Relaxed structures from a DFT study of B on In's site at the P core of the Lomer edge dislocation in InP (F-43m)

They can include metastable forms and reference structures, such as a clean host or a free molecule. Learned potentials proposed many of the starting structures, and made any amorphous part.

The defect in the dipole's cell (BIn279P280), relaxed in r2SCAN:
560
Lattice="20.6708 -20.9767 -2.0937 20.6722 20.9767 2.0832 0 0 16.707" pbc="T T T"
In 13.043 -12.558 -0.087
In 20.697 -18.762 -0.008
P 22.853 -17.259 -0.005
P 18.716 -17.213 -0.004
In 21.244 -12.778 -0.01
In 25.386 -12.801 -0.009
In 17.18 -12.654 -0.014
P 23.332 -11.264 -0.009
P 27.547 -11.344 -0.009
P 15.148 -11.182 -0.047
P 19.257 -11.212 -0.01
P 11.022 -11.089 -0.008
In 8.954 -6.916 -0.001
In 13.09 -6.916 -0.003
In 17.174 -6.849 -0.005
In 21.194 -6.743 -0.007
In 25.356 -6.729 -0.008
In 29.582 -6.643 -0.009
In 33.805 -6.643 -0.009
P 11.022 -5.532 -0.003
P 6.936 -5.434 -0.002
P 15.108 -5.434 -0.004
P 19.112 -5.242 -0.006
P 23.231 -5.226 -0.007
P 27.415 -5.164 -0.008
P 35.972 -5.164 -0.01
P 31.694 -5.05 -0.009
In 9.653 -1.224 -0.001
In 12.392 -1.224 -0.002
In 1.571 -0.771 0
In 5.724 -0.847 -0.001
In 16.32 -0.847 -0.004
In 20.473 -0.771 -0.005
In 24.685 -0.734 -0.006
In 38.702 -0.733 -0.01
In 28.962 -0.65 -0.007
In 34.426 -0.65 -0.009
P 31.695 4.669 1.697
In 15.176 -9.756 2.045
In 29.958 2.871 1.989
In 33.431 2.869 1.988
In 29.672 8.419 1.998
P 27.567 9.795 2.04
P 20.235 -20.211 2.082
In 23.123 -15.782 2.082
In 19.001 -15.745 2.083
P 25.279 -14.308 2.081
P 21.108 -14.25 2.083
P 17.121 -14.078 2.082
In 19.282 -9.762 2.079
In 23.357 -9.758 2.08
In 27.546 -9.791 2.08
In 11.022 -9.699 2.085
P 8.925 -8.331 2.081
P 13.118 -8.331 2.079
P 17.231 -8.298 2.067
P 25.447 -8.251 2.081
P 21.301 -8.225 2.079
P 29.62 -8.198 2.081
In 11.022 -4.128 2.088
In 7.066 -4.018 2.087
In 14.979 -4.019 2.085
In 18.89 -3.775 2.083
In 23.012 -3.739 2.082
In 27.264 -3.652 2.084
In 36.123 -3.652 2.083
In 31.694 -3.498 2.08
P 9.073 -2.577 2.087
P 12.971 -2.577 2.087
P 5.257 -2.282 2.087
P 16.787 -2.282 2.084
P 20.874 -2.228 2.083
P 25.043 -2.205 2.082
P 38.344 -2.205 2.078
P 29.366 -2.101 2.087
P 34.021 -2.101 2.085
In 8.502 2.01 2.087
In 13.542 2.01 2.084
In 4.208 2.183 2.087
In 17.837 2.184 2.083
In 22.019 2.215 2.081
In 26.117 2.254 2.078
In 37.271 2.255 2.075
P 11.022 3.213 2.085
P 6.455 3.614 2.086
P 15.589 3.614 2.085
P 19.863 3.718 2.084
P 24 3.764 2.084
P 27.808 4.09 2.078
P 35.58 4.09 2.077
In 8.941 8.016 2.085
In 13.104 8.015 2.084
In 17.33 8.176 2.082
In 21.472 8.199 2.079
In 25.535 8.323 2.072
P 11.023 9.613 2.085
P 15.168 9.633 2.083
P 19.384 9.712 2.082
P 23.458 9.765 2.077
In 25.542 14.128 2.081
In 17.36 14.247 2.083
In 21.522 14.233 2.082
P 23.604 15.735 2.082
P 19.485 15.751 2.083
In 31.693 5.802 3.992
In 28.987 -0.582 4.147
In 34.401 -0.582 4.145
P 30.576 1.483 4.098
P 32.812 1.483 4.098
P 29.599 7.121 4.148
P 33.788 7.121 4.147
In 27.54 11.221 4.132
In 20.708 -18.765 4.171
P 22.863 -17.259 4.171
P 18.735 -17.209 4.172
In 21.262 -12.772 4.17
In 25.397 -12.799 4.17
In 17.207 -12.647 4.171
In 13.115 -12.474 4.163
P 23.347 -11.258 4.171
P 27.554 -11.34 4.17
P 19.281 -11.203 4.171
P 11.022 -11.102 4.173
P 15.215 -11.12 4.164
In 8.951 -6.928 4.172
In 13.094 -6.927 4.17
In 17.169 -6.865 4.159
In 21.194 -6.745 4.168
In 25.357 -6.728 4.17
In 29.584 -6.64 4.17
In 33.803 -6.64 4.169
P 11.022 -5.545 4.172
P 6.936 -5.442 4.172
P 15.108 -5.442 4.17
P 19.106 -5.252 4.165
P 23.231 -5.226 4.17
P 27.416 -5.163 4.173
P 35.971 -5.164 4.171
P 31.694 -5.045 4.171
In 9.653 -1.227 4.177
In 12.392 -1.227 4.176
In 1.573 -0.772 4.177
In 5.725 -0.85 4.176
In 16.319 -0.849 4.173
In 20.472 -0.772 4.172
In 24.685 -0.73 4.168
In 38.703 -0.73 4.165
P 7.936 0.616 4.175
P 14.108 0.616 4.173
P 3.755 0.736 4.176
P 18.289 0.736 4.171
P 22.48 0.766 4.17
P 26.695 0.839 4.169
P 36.693 0.84 4.165
In 11.022 4.809 4.173
In 6.653 5.107 4.175
In 15.392 5.107 4.173
In 19.593 5.194 4.172
In 23.715 5.232 4.171
In 27.693 5.514 4.172
In 35.695 5.514 4.17
P 8.92 6.449 4.174
P 13.125 6.449 4.173
P 17.437 6.668 4.173
P 21.608 6.727 4.171
P 25.595 6.898 4.168
In 11.023 11.177 4.173
In 15.171 11.185 4.172
In 19.359 11.218 4.17
In 23.435 11.215 4.165
P 17.269 12.726 4.172
P 25.485 12.68 4.154
P 13.096 12.779 4.174
P 21.415 12.751 4.168
In 19.704 17.238 4.171
In 23.826 17.201 4.171
P 21.843 18.748 4.171
In 36.114 -3.632 6.25
P 29.374 -2.065 6.242
P 34.014 -2.065 6.24
In 29.926 2.798 6.241
In 33.462 2.799 6.24
P 31.693 4.52 6.177
In 29.601 8.503 6.247
In 25.547 14.112 6.246
P 20.237 -20.212 6.258
In 23.127 -15.783 6.259
In 19.009 -15.742 6.26
P 25.283 -14.308 6.258
P 21.115 -14.247 6.259
P 17.126 -14.078 6.261
In 19.294 -9.758 6.261
In 23.365 -9.754 6.26
In 27.55 -9.788 6.259
In 11.022 -9.7 6.262
In 15.205 -9.717 6.26
P 8.924 -8.332 6.263
P 13.12 -8.332 6.261
P 17.258 -8.273 6.26
P 21.311 -8.22 6.26
P 25.453 -8.245 6.261
P 29.623 -8.193 6.26
In 11.022 -4.137 6.262
In 7.064 -4.025 6.263
In 14.981 -4.025 6.26
In 18.888 -3.787 6.259
In 23.013 -3.738 6.258
In 27.273 -3.632 6.251
In 31.694 -3.478 6.253
P 9.072 -2.585 6.262
P 12.972 -2.586 6.261
P 5.256 -2.287 6.263
P 16.788 -2.286 6.259
P 20.869 -2.234 6.258
P 25.043 -2.2 6.257
P 38.344 -2.2 6.253
In 8.505 2.009 6.263
In 13.539 2.009 6.261
In 4.214 2.181 6.264
In 17.83 2.181 6.26
In 22.008 2.212 6.259
In 26.1 2.258 6.259
In 37.288 2.258 6.255
P 11.022 3.212 6.261
P 6.46 3.614 6.263
P 15.584 3.613 6.261
P 19.852 3.718 6.26
P 23.981 3.767 6.26
P 27.802 4.081 6.259
P 35.586 4.081 6.257
In 8.944 8.016 6.263
In 13.101 8.016 6.262
In 17.319 8.178 6.261
In 21.454 8.205 6.259
In 25.509 8.33 6.258
P 11.023 9.615 6.263
P 15.162 9.636 6.262
P 19.369 9.718 6.261
P 23.435 9.774 6.258
P 27.501 9.857 6.251
In 17.36 14.248 6.262
In 21.522 14.231 6.257
P 23.61 15.725 6.254
P 19.486 15.75 6.259
In 20.708 -18.765 8.347
P 22.863 -17.259 8.347
P 18.735 -17.21 8.346
In 21.262 -12.772 8.349
In 25.397 -12.799 8.347
P 23.347 -11.259 8.347
P 27.554 -11.341 8.346
P 19.281 -11.203 8.35
In 25.364 -6.718 8.347
In 29.586 -6.632 8.346
In 33.802 -6.632 8.345
P 23.232 -5.223 8.348
P 27.423 -5.146 8.346
P 35.964 -5.146 8.344
P 31.694 -5.031 8.345
In 9.653 -1.228 8.347
In 12.392 -1.228 8.347
In 16.318 -0.85 8.347
In 20.47 -0.774 8.346
In 24.685 -0.729 8.347
In 38.703 -0.729 8.343
In 28.977 -0.613 8.346
In 34.411 -0.613 8.344
P 14.108 0.616 8.348
P 18.288 0.735 8.347
P 22.478 0.764 8.346
P 26.696 0.838 8.347
P 36.692 0.838 8.343
P 30.577 1.425 8.345
P 32.811 1.425 8.344
In 15.389 5.106 8.349
In 19.588 5.194 8.348
In 23.707 5.234 8.348
In 27.687 5.512 8.346
In 35.701 5.513 8.345
In 31.694 5.805 8.346
P 13.124 6.449 8.35
P 17.433 6.669 8.349
P 21.601 6.729 8.348
P 25.59 6.898 8.347
P 29.594 7.122 8.345
P 33.794 7.122 8.344
In 23.422 11.219 8.347
In 27.511 11.259 8.347
P 25.458 12.704 8.347
P 21.405 12.756 8.348
In 19.703 17.238 8.348
In 23.829 17.189 8.348
P 21.847 18.742 8.347
In 17.207 -12.647 8.35
In 13.116 -12.473 8.358
P 11.022 -11.103 8.351
P 15.216 -11.119 8.357
In 8.95 -6.927 8.353
In 13.094 -6.926 8.351
In 17.17 -6.864 8.361
In 21.196 -6.744 8.35
P 11.022 -5.545 8.352
P 6.935 -5.441 8.353
P 15.109 -5.441 8.351
P 19.108 -5.251 8.353
In 5.726 -0.851 8.35
In 1.574 -0.774 8.351
P 7.936 0.615 8.35
P 3.756 0.734 8.351
In 11.022 4.808 8.35
In 6.655 5.106 8.351
P 8.921 6.449 8.351
In 11.023 11.179 8.352
In 15.167 11.188 8.351
In 19.351 11.222 8.35
P 17.263 12.731 8.352
P 13.094 12.783 8.353
P 20.234 -20.209 10.438
In 23.122 -15.783 10.435
In 19.001 -15.745 10.436
P 21.108 -14.25 10.436
P 25.279 -14.309 10.434
P 17.121 -14.079 10.439
In 19.282 -9.761 10.442
In 23.359 -9.756 10.436
In 27.547 -9.789 10.434
In 11.022 -9.697 10.437
P 8.925 -8.331 10.444
P 13.119 -8.33 10.442
P 21.302 -8.224 10.439
P 25.449 -8.248 10.432
P 29.621 -8.195 10.432
In 11.022 -4.128 10.435
In 7.066 -4.018 10.439
In 14.979 -4.018 10.436
In 18.891 -3.774 10.436
In 23.015 -3.736 10.437
In 27.274 -3.632 10.44
In 36.113 -3.632 10.438
In 31.694 -3.478 10.437
P 9.073 -2.577 10.437
P 12.971 -2.577 10.437
P 5.257 -2.282 10.44
P 16.787 -2.281 10.437
P 20.874 -2.227 10.437
P 25.044 -2.199 10.437
P 38.343 -2.199 10.433
P 29.374 -2.065 10.45
P 34.013 -2.065 10.448
In 8.505 2.008 10.439
In 13.539 2.008 10.437
In 4.214 2.18 10.44
In 17.831 2.181 10.436
In 22.008 2.211 10.435
In 26.101 2.257 10.435
In 37.287 2.258 10.431
In 29.926 2.798 10.449
In 33.462 2.798 10.448
P 11.022 3.211 10.438
P 6.46 3.613 10.439
P 15.584 3.613 10.437
P 19.853 3.718 10.436
P 23.981 3.767 10.434
P 27.803 4.081 10.434
P 35.585 4.081 10.432
In 8.944 8.016 10.44
In 13.101 8.016 10.438
In 17.319 8.177 10.438
In 21.454 8.204 10.437
In 25.51 8.329 10.436
In 29.601 8.503 10.443
P 11.023 9.614 10.439
P 15.162 9.635 10.438
P 19.37 9.717 10.438
P 23.435 9.774 10.436
P 27.501 9.857 10.443
In 25.547 14.112 10.448
In 21.52 14.233 10.439
In 17.353 14.258 10.438
P 23.609 15.725 10.442
P 19.484 15.753 10.438
In 15.176 -9.756 10.476
P 17.231 -8.297 10.453
P 31.694 4.52 10.513
In 20.696 -18.761 12.527
P 22.853 -17.259 12.523
P 18.716 -17.212 12.524
In 21.244 -12.777 12.528
In 25.386 -12.801 12.524
In 17.18 -12.654 12.535
P 23.333 -11.263 12.524
P 27.548 -11.343 12.522
P 19.258 -11.212 12.53
P 11.022 -11.087 12.531
In 8.954 -6.916 12.527
In 13.09 -6.916 12.525
In 17.174 -6.849 12.526
In 21.195 -6.743 12.525
In 25.357 -6.728 12.521
In 29.584 -6.64 12.521
In 33.803 -6.64 12.52
P 11.022 -5.532 12.527
P 6.936 -5.434 12.528
P 15.108 -5.434 12.526
P 19.113 -5.242 12.525
P 23.232 -5.225 12.524
P 27.416 -5.163 12.519
P 35.971 -5.164 12.517
P 31.694 -5.045 12.518
In 9.653 -1.224 12.526
In 12.392 -1.225 12.526
In 1.571 -0.769 12.53
In 5.725 -0.847 12.529
In 16.319 -0.847 12.526
In 20.473 -0.769 12.525
In 24.685 -0.729 12.526
In 38.702 -0.729 12.522
In 28.987 -0.583 12.545
In 34.401 -0.583 12.543
P 7.935 0.618 12.528
P 14.108 0.618 12.526
P 3.754 0.737 12.53
P 18.29 0.737 12.525
P 22.481 0.768 12.525
P 26.696 0.84 12.525
P 36.692 0.84 12.521
In 11.022 4.808 12.527
In 6.653 5.106 12.528
In 15.392 5.106 12.526
In 19.594 5.194 12.524
In 23.715 5.231 12.524
In 27.693 5.513 12.522
In 35.695 5.513 12.52
P 8.92 6.448 12.528
P 13.125 6.448 12.527
P 17.437 6.667 12.525
P 21.608 6.726 12.524
P 25.595 6.898 12.525
P 29.6 7.121 12.541
P 33.789 7.121 12.54
In 11.023 11.179 12.527
In 15.17 11.187 12.526
In 19.358 11.22 12.526
In 23.434 11.215 12.528
P 17.268 12.728 12.524
P 25.486 12.679 12.54
P 13.095 12.782 12.524
P 21.415 12.752 12.527
In 19.702 17.241 12.526
In 23.825 17.202 12.525
P 21.842 18.75 12.525
In 13.042 -12.558 12.607
P 15.148 -11.182 12.568
P 30.577 1.481 12.59
P 32.812 1.481 12.589
In 27.54 11.22 12.563
In 31.695 5.804 12.697
P 20.232 -20.212 14.613
In 23.089 -15.781 14.612
In 18.922 -15.739 14.613
P 21.056 -14.258 14.613
P 25.257 -14.312 14.611
P 17.003 -14.094 14.614
In 19.285 -9.759 14.614
In 23.357 -9.758 14.611
In 27.545 -9.791 14.61
In 11.022 -9.681 14.616
In 15.197 -9.718 14.614
P 8.922 -8.318 14.616
P 13.121 -8.317 14.614
P 17.249 -8.275 14.614
P 25.447 -8.251 14.61
P 21.303 -8.224 14.612
P 29.62 -8.198 14.609
In 11.022 -4.124 14.616
In 7.066 -4.017 14.617
In 14.978 -4.017 14.614
In 18.891 -3.774 14.613
In 23.012 -3.738 14.612
In 27.264 -3.651 14.607
In 36.123 -3.652 14.605
In 31.694 -3.498 14.61
P 9.072 -2.574 14.616
P 12.972 -2.575 14.615
P 5.256 -2.281 14.618
P 16.787 -2.28 14.614
P 20.874 -2.227 14.613
P 25.044 -2.204 14.612
P 38.343 -2.204 14.608
P 29.366 -2.1 14.605
P 34.021 -2.101 14.604
In 8.503 2.01 14.617
In 13.542 2.01 14.615
In 4.207 2.183 14.619
In 17.837 2.184 14.615
In 22.019 2.215 14.615
In 26.116 2.254 14.616
In 37.271 2.254 14.612
P 11.022 3.212 14.616
P 6.455 3.614 14.617
P 15.589 3.614 14.615
P 19.863 3.718 14.613
P 23.999 3.764 14.612
P 27.808 4.088 14.614
P 35.579 4.088 14.612
In 8.941 8.016 14.616
In 13.104 8.016 14.615
In 17.33 8.176 14.615
In 21.472 8.199 14.616
In 25.536 8.322 14.621
P 11.023 9.613 14.615
P 15.168 9.633 14.614
P 19.384 9.713 14.614
P 23.459 9.765 14.616
In 25.542 14.128 14.612
In 17.36 14.248 14.613
In 21.521 14.234 14.613
P 23.603 15.735 14.613
P 19.485 15.752 14.613
In 29.958 2.87 14.698
In 33.428 2.871 14.696
In 29.676 8.418 14.691
P 27.569 9.793 14.655
P 31.693 4.67 14.992
P 7.935 0.618 16.706
P 14.109 0.618 16.703
P 3.753 0.736 16.706
P 18.291 0.736 16.702
P 22.483 0.765 16.701
P 26.703 0.827 16.701
P 36.685 0.828 16.697
P 30.579 1.362 16.697
P 32.808 1.362 16.696
In 11.022 4.81 16.704
In 6.641 5.109 16.705
In 15.404 5.108 16.703
In 19.628 5.196 16.702
In 23.794 5.238 16.701
In 27.854 5.529 16.699
In 35.535 5.529 16.697
B 31.694 5.768 16.699
P 8.913 6.448 16.704
P 13.131 6.448 16.703
P 17.459 6.665 16.702
P 21.66 6.719 16.701
P 25.713 6.883 16.7
P 30.007 6.874 16.698
P 33.381 6.873 16.696
In 11.023 11.177 16.703
In 15.171 11.185 16.702
In 19.359 11.218 16.702
In 23.432 11.217 16.7
In 27.519 11.258 16.7
P 17.269 12.725 16.701
P 25.467 12.701 16.7
P 13.096 12.778 16.702
P 21.413 12.753 16.701
In 19.704 17.238 16.702
In 23.826 17.203 16.701
P 21.842 18.75 16.701
